Relaxed surfaces of CaPtP (I41md)

Miller indices refer to the conventional cell with roughly a = 4.0 Å, c = 14.2 Å. A slab's termination, or an adsorbate's site, needn't be the most stable one. Unless it was free, the lattice is the bulk crystal's, which may come from another functional.

A (112) slab (10 Ca, 10 P and 10 Pt atoms), relaxed in r2SCAN with the first 6 atoms held:
30
Lattice="5.7462 0 0 0 7.6544 0 0 0 26.5542" pbc="T T F"
P 0 3.355 12.836
P 4.31 7.182 12.836
Ca 1.437 0.594 13.268
Ca 2.873 4.421 13.268
Pt 4.31 1.706 13.718
Pt 0 5.533 13.718
P 4.289 1.705 7.633
P 0.021 5.532 7.633
Ca 1.454 2.783 7.952
Ca 2.855 6.61 7.952
Pt 5.735 0.053 8.379
Pt 4.321 3.881 8.379
P 1.464 0.614 10.127
P 2.846 4.441 10.127
Ca 4.316 1.682 10.628
Ca 5.739 5.509 10.628
Pt 1.426 2.79 11.044
Pt 2.883 6.617 11.044
P 2.849 2.291 15.474
P 1.461 6.119 15.474
Ca 0.001 3.331 15.911
Ca 4.309 7.158 15.911
Pt 1.466 0.608 16.409
Pt 2.843 4.436 16.409
P 0.3 1.241 18.372
P 4.01 5.069 18.372
Ca 2.957 2.216 18.599
Ca 1.353 6.043 18.599
Pt 5.575 3.441 18.758
Pt 4.481 7.268 18.758

A (105) slab (10 Ca, 10 P and 10 Pt atoms), relaxed in r2SCAN with the first 8 atoms held:
30
Lattice="4.0632 0 0 -2.0316 12.3903 0 0 0 25.3081" pbc="T T F"
P 2.032 2.105 10.818
Pt 2.032 10.479 12.163
Ca 0 8.126 12.343
P 2.032 5.802 12.563
Pt 2.032 3.451 12.745
Ca 0 1.098 12.924
P 0 11.164 13.145
Pt 2.032 7.148 14.49
Pt 0 4.935 7.646
Ca 2.032 2.347 7.713
P 0 0.206 7.8
Ca 0 8.043 8.331
P 2.032 5.469 8.384
Pt 2.032 10.372 8.441
Pt 0 1.458 9.794
Ca 0 11.55 10.065
Pt 2.032 6.705 10.326
P 2.032 9.049 10.301
Ca 0 4.422 10.601
Ca 0 4.751 14.647
P 2.032 2.44 14.863
Pt 2.032 0.123 15.076
Ca 2.032 10.177 15.3
P 0 7.689 15.536
Pt 2.032 3.682 16.831
Ca 0 1.314 17.102
Pt 0 9.221 17.171
P 0 11.548 17.202
Ca 2.032 6.737 17.513
P 0 4.384 17.656

A (101) slab (8 Ca, 8 P and 8 Pt atoms), relaxed in r2SCAN with the first 10 atoms held:
24
Lattice="4.0632 0 0 -2.0316 7.3798 0 0 0 29.6683" pbc="T T F"
P 0 4.599 12.076
Pt 0 6.858 12.723
P 0 0.629 13.053
Pt 0 2.888 13.7
Ca 2.032 5.145 14.346
Ca 2.032 1.175 15.322
P 0 3.48 15.982
Pt 0 5.739 16.629
P 2.032 6.89 16.959
Pt 0 1.77 17.606
Ca 2.032 3.748 7.704
P 0 5.782 8.286
Pt 2.032 0.695 8.704
P 0 1.818 8.931
Pt 0 3.976 9.827
Ca 2.032 6.349 10.413
Ca 2.032 2.254 11.381
Ca 2.032 4.066 18.303
Ca 0 7.367 19.219
P 0.001 2.42 19.852
Pt 0.001 4.608 20.723
Pt 0 0.551 21.243
P 2.033 5.628 21.221
Ca 2.033 2.63 21.901

A (314) slab (18 Ca, 18 P and 18 Pt atoms), relaxed in r2SCAN with the first 22 atoms held:
54
Lattice="7.6544 0 0 2.1569 12.6667 0 0 0 26.4968" pbc="T T F"
Ca 2.751 2.79 11.134
P 5.512 4.275 11.347
Pt 4.941 8.934 11.543
Ca 7.656 10.427 11.738
P 1.685 5.578 11.951
Pt 7.69 3.904 12.147
Ca 3.829 11.73 12.342
P 4.434 0.548 12.555
Pt 3.863 5.207 12.751
Ca 6.578 6.7 12.946
P 0.607 1.852 13.159
Pt 6.612 0.178 13.355
Ca 2.751 8.004 13.55
P 5.512 9.489 13.763
Pt 2.785 1.481 13.959
Ca 5.499 2.974 14.154
P 9.339 10.792 14.367
Pt 7.69 9.118 14.563
Ca 1.672 4.277 14.759
P 4.434 5.762 14.971
Pt 3.863 10.421 15.167
Ca 6.578 11.914 15.363
Ca 4.124 1.371 7.705
P 6.691 2.872 7.906
P 2.805 4.048 8.401
Pt 1.188 2.385 8.494
Ca 5.192 10.235 8.931
P 7.702 11.805 9.021
Pt 4.974 3.77 9.137
P 1.702 0.303 9.378
Ca 7.744 5.233 9.371
Pt 2.244 11.313 9.65
Ca 3.858 6.443 9.969
P 6.586 7.934 10.184
Pt 3.803 0.029 10.347
Ca 6.645 1.456 10.548
P 2.806 9.277 10.623
Pt 8.811 7.646 10.896
P 8.133 7.147 15.795
Pt 6.564 5.418 15.901
Ca 0.502 0.571 15.964
P 3.392 2.038 16.15
Pt 2.692 6.694 16.161
Ca 5.426 8.178 16.477
Pt 5.496 1.735 17.149
P 7.039 3.482 17.093
Ca 9.219 9.532 17.151
Pt 1.598 2.911 17.335
P 4.428 10.676 17.433
Ca 4.154 4.467 17.545
Pt 6.604 10.931 18.095
P 8.227 12.516 18.361
Pt 2.721 11.805 18.466
Ca 3.033 0.692 18.729

A (213) slab (14 Ca, 14 P and 14 Pt atoms), relaxed in r2SCAN with the first 14 atoms held:
42
Lattice="7.6544 0 0 1.0784 9.0214 0 0 0 26.476" pbc="T T F"
P 0.607 2.673 11.338
Pt 6.612 1.04 11.757
Pt 2.785 2.412 12.181
Ca 5.499 3.918 12.175
Ca 1.672 5.29 12.599
P 4.434 6.79 12.61
P 8.261 8.163 13.034
Pt 6.612 6.53 13.453
Ca 4.421 0.387 13.871
Pt 2.785 7.902 13.877
Ca 0.594 1.759 14.295
P 3.355 3.259 14.307
P 7.182 4.632 14.731
Pt 5.533 2.999 15.149
Ca 4.086 6.945 7.708
P 6.67 8.46 7.702
P 1.719 0.661 8.047
Pt 1.162 8.071 8.36
Pt 3.888 0.495 8.824
Ca 6.645 1.987 8.82
P 5.494 4.811 9.24
Ca 2.777 3.26 9.259
P 1.686 6.153 9.547
Pt 7.716 4.552 10.006
Pt 3.808 5.925 10.484
Ca 6.603 7.403 10.5
P 4.435 1.289 10.942
Ca 2.733 8.8 10.929
Pt 1.679 4.353 15.593
Ca 4.432 5.861 15.569
Ca 8.179 7.261 15.986
P 3.451 8.741 15.975
P 6.039 1.212 16.616
Pt 0.605 0.762 17.034
Pt 5.539 8.532 16.991
Ca 3.298 2.316 17.186
Ca 7.084 3.743 17.678
P 2.316 4.912 17.79
Pt 4.493 5.241 18.409
P 6.093 6.879 18.526
Pt 8.257 6.181 18.626
Ca 3.09 7.736 18.728

A (305) slab (18 Ca, 18 P and 18 Pt atoms), relaxed in r2SCAN with the first 20 atoms held:
54
Lattice="4.0632 0 0 -2.0316 23.5838 0 0 0 27.149" pbc="T T F"
Pt 0 22.044 11.999
Ca 0 12.808 12.094
P 0 3.617 12.21
Pt 0 17.967 12.305
Ca 0 8.731 12.399
P 2.032 23.124 12.515
Pt 0 5.738 13.222
Ca 2.032 20.086 13.316
P 2.032 10.895 13.432
Pt 0 1.661 13.527
Ca 2.032 16.009 13.622
P 2.032 6.818 13.738
Pt 2.032 13.016 14.444
Ca 2.032 3.78 14.538
Pt 2.032 8.939 14.75
P 0 18.173 14.654
Ca 0 23.287 14.844
P 0 14.096 14.96
Pt 0 20.293 15.666
Ca 0 11.058 15.761
Ca 2.032 3.529 7.774
Pt 2.032 0.462 8.345
P 0 5.386 8.666
P 0 1.278 8.791
Ca 0 10.736 8.967
Pt 0 7.571 9.458
Ca 2.032 21.927 9.788
Pt 0 3.329 9.873
P 2.032 8.636 9.908
P 2.032 12.657 9.865
Ca 2.032 17.88 10.171
Pt 2.032 14.816 10.713
Ca 2.032 5.617 10.875
P 0 19.93 10.889
Pt 2.032 10.644 11.103
P 0 15.89 11.142
Ca 2.032 1.431 11.221
P 0 1.916 15.847
Pt 0 16.229 15.929
Ca 0 6.9 16.031
P 2.032 21.198 16.368
Pt 2.032 23.434 16.923
Ca 2.032 18.245 17.041
Pt 0 3.93 17.069
P 2.032 9.158 17.064
Ca 2.032 14.202 17.332
P 2.032 4.834 17.731
Ca 2.032 1.787 17.923
Pt 2.032 7.096 18.133
P 0 16.354 18.231
Pt 2.032 11.188 18.257
P 0 12.139 18.854
Ca 0 9.045 19.123
Pt 0 14.347 19.299

A (104) slab (16 Ca, 16 P and 16 Pt atoms), relaxed in r2SCAN with the first 18 atoms held:
48
Lattice="4.0632 0 0 0 21.5752 0 0 0 25.7089" pbc="T T F"
P 2.032 3.183 11.084
P 0 19.365 11.084
Pt 2.032 11.653 11.518
Pt 0 17.047 11.518
Ca 0 9.333 11.95
Ca 2.032 14.727 11.95
P 2.032 7.047 12.42
P 0 12.44 12.42
Pt 2.032 4.729 12.854
Pt 0 20.91 12.854
Ca 0 2.409 13.287
Ca 2.032 18.59 13.287
P 2.032 0.122 13.757
P 0 16.304 13.757
Pt 2.032 8.592 14.191
Pt 0 13.986 14.191
Ca 0 6.272 14.623
Ca 2.032 11.666 14.623
Pt 0 5.631 7.694
Ca 2.032 3.114 7.968
P 0 1.006 8.233
Ca 0 8.605 8.222
P 2.032 6.264 8.296
Pt 2.032 14.967 8.989
Pt 0 20.438 9.088
Ca 2.032 18.098 9.303
Ca 0 12.45 9.447
P 2.032 10.141 9.676
P 0 15.566 9.708
Pt 0 2.418 10.119
Pt 2.032 7.727 10.135
Ca 2.032 0.179 10.629
Ca 0 5.436 10.654
P 2.032 4.006 15.081
P 0 9.254 15.159
Pt 2.032 1.698 15.491
Pt 0 17.771 15.56
Ca 2.032 15.386 16.046
Ca 0 20.878 15.973
P 0 13.245 16.381
P 2.032 18.445 16.472
Pt 0 10.939 16.631
Pt 2.032 5.44 16.913
Ca 2.032 8.549 17.25
Ca 0 3.113 17.337
P 2.032 0.915 17.656
P 0 6.212 17.658
Pt 2.032 20.231 17.855
